Relaxed crystal structures

LaSiTe3 (P21/c), relaxed in r2SCAN+rVV10:
{"group": "P2_1/n", "cell": {"a": 10.286, "b": 8.466, "c": 7.373, "beta": 91.82}, "sites": [["La", "4e", 0.2494, 0.3771, 0.959], ["Si", "4e", 0.0622, 0.4064, 0.4286], ["Te", "4e", 0.2772, 0.5265, 0.3649], ["Te", "4e", 0.9397, 0.3108, 0.1507], ["Te", "4e", 0.0613, 0.1827, 0.6509]]}

La6Si3Te14 (P3), relaxed in r2SCAN+rVV10:
{"group": "P3", "cell": {"a": 11.494, "c": 6.531}, "sites": [["La", "3d", 0.3572, 0.2279, 0.25], ["La", "3d", 0.6411, 0.7717, 0.746], ["Si", "1a", 0, 0, 0.0079], ["Si", "1c", "2/3", "1/3", 0.6637], ["Si", "1b", "1/3", "2/3", 0.1574], ["Te", "3d", 0.2494, 0.1575, 0.7708], ["Te", "3d", 0.7474, 0.8377, 0.2576], ["Te", "3d", 0.5188, 0.1013, 0.5141], ["Te", "3d", 0.4813, 0.8988, 0.0093], ["Te", "1c", "2/3", "1/3", 0.0433], ["Te", "1b", "1/3", "2/3", 0.5375]]}

Y3SiTe6 (P2/m), relaxed in r2SCAN+rVV10:
{"group": "P2/m", "cell": {"a": 7.372, "b": 12.767, "c": 7.627, "beta": 109.11}, "sites": [["Y", "2i", 0, 0.3293, 0], ["Y", "2j", 0.5, 0.1628, 0], ["Y", "1e", 0.5, 0.5, 0], ["Y", "1f", 0, 0.5, 0.5], ["Si", "2m", 0.0553, 0, 0.1594], ["Te", "2m", 0.7633, 0, 0.2633], ["Te", "4o", 0.2583, 0.162, 0.2644], ["Te", "4o", 0.7479, 0.3311, 0.2516], ["Te", "2n", 0.2509, 0.5, 0.2531]]}

Y3SiTe6 (P-1), relaxed in r2SCAN+rVV10:
{"group": "P-1", "cell": {"a": 12.776, "b": 8.517, "c": 7.619, "alpha": 106.23, "beta": 89.96, "gamma": 59.89}, "sites": [["Y", "2i", 0.332, -0.0033, 0.0002], ["Y", "2i", 0.3289, 0.5053, 0.0027], ["Y", "1c", 0, 0.5, 0], ["Y", "1f", 0.5, 0, 0.5], ["Si", "2i", 0.981, 0.0549, 0.1595], ["Te", "2i", 0.0798, 0.2517, 0.2634], ["Te", "2i", 0.7515, 0.2547, 0.2642], ["Te", "2i", 0.0778, 0.7617, 0.2642], ["Te", "2i", 0.4207, 0.743, 0.2516], ["Te", "2i", 0.7505, 0.7508, 0.2492], ["Te", "2i", 0.412, 0.2552, 0.2547]]}

Y4Si2Te9 (C2/m), relaxed in r2SCAN+rVV10:
{"group": "C2/m", "cell": {"a": 7.333, "b": 38.076, "c": 7.672, "beta": 108.86}, "sites": [["Y", "2a", 0, 0, 0], ["Y", "2d", 0, 0.5, 0.5], ["Y", "4g", 0, 0.443, 0], ["Y", "4g", 0, 0.1131, 0], ["Y", "4g", 0, 0.223, 0], ["Si", "8j", 0.5546, 0.1671, 0.1583], ["Te", "4i", 0.7509, 0, 0.2527], ["Te", "8j", 0.2471, 0.0566, 0.2512], ["Te", "8j", 0.7578, 0.1128, 0.2638], ["Te", "8j", 0.2615, 0.168, 0.2626], ["Te", "8j", 0.7551, 0.2215, 0.2639]]}

Y3SiTe6 (Cccm), relaxed in r2SCAN:
{"group": "Cccm", "cell": {"a": 8.818, "b": 12.246, "c": 25.723}, "sites": [["Y", "8k", 0.25, 0.25, 0.4184], ["Y", "8i", 0, 0, 0.1644], ["Y", "8k", 0.25, 0.25, 0.2484], ["Si", "8l", 0.1067, 0.0535, 0], ["Te", "8l", 0.0107, 0.2487, 0], ["Te", "16m", 0.2569, 0.0049, 0.0805], ["Te", "16m", -0.0055, 0.252, 0.1666], ["Te", "8g", 0.2477, 0, 0.25]]}

Y5Si3Te12 (P2/m), relaxed in r2SCAN+rVV10:
{"group": "P2/m", "cell": {"a": 7.31, "b": 25.336, "c": 7.695, "beta": 108.71}, "sites": [["Y", "1a", 0, 0, 0], ["Y", "1g", 0.5, 0, 0.5], ["Y", "2j", 0.5, 0.0858, 0], ["Y", "2i", 0, 0.1699, 0], ["Y", "2i", 0, 0.335, 0], ["Y", "2j", 0.5, 0.417, 0], ["Si", "4o", 0.5539, 0.2514, 0.1578], ["Si", "2n", 0.0539, 0.5, 0.1577], ["Te", "2m", 0.7504, 0, 0.252], ["Te", "4o", 0.2467, 0.085, 0.251], ["Te", "4o", 0.7574, 0.1698, 0.2631], ["Te", "4o", 0.2605, 0.2524, 0.2626], ["Te", "4o", 0.7542, 0.3333, 0.2632], ["Te", "4o", 0.2544, 0.4182, 0.2636], ["Te", "2n", 0.7603, 0.5, 0.2625]]}

YSiTe3 (P21/c), relaxed in r2SCAN+rVV10:
{"group": "P2_1/n", "cell": {"a": 10.484, "b": 7.956, "c": 7.24, "beta": 93.05}, "sites": [["Y", "4e", 0.2527, 0.3768, 0.9505], ["Si", "4e", 0.0597, 0.4026, 0.4257], ["Te", "4e", 0.266, 0.5337, 0.3461], ["Te", "4e", 0.9257, 0.3055, 0.1514], ["Te", "4e", 0.0672, 0.1726, 0.6627]]}

La3SiTe6 (P2/m), relaxed in r2SCAN:
{"group": "P2/m", "cell": {"a": 7.816, "b": 13.565, "c": 8.01, "beta": 109.32}, "sites": [["La", "2i", 0, 0.3249, 0], ["La", "2j", 0.5, 0.1612, 0], ["La", "1e", 0.5, 0.5, 0], ["La", "1f", 0, 0.5, 0.5], ["Si", "2m", 0.0536, 0, 0.1528], ["Te", "2m", 0.7779, 0, 0.2527], ["Te", "4o", 0.2485, 0.1518, 0.2551], ["Te", "4o", 0.7472, 0.3322, 0.2468], ["Te", "2n", 0.2408, 0.5, 0.2444]]}

YSiTe3 (P21/c), relaxed in r2SCAN:
{"group": "P2_1/n", "cell": {"a": 10.681, "b": 7.963, "c": 7.281, "beta": 93.03}, "sites": [["Y", "4e", 0.2527, 0.3776, 0.9484], ["Si", "4e", 0.0586, 0.4023, 0.4262], ["Te", "4e", 0.2612, 0.5334, 0.3444], ["Te", "4e", 0.9246, 0.3055, 0.1555], ["Te", "4e", 0.0694, 0.1731, 0.6634]]}
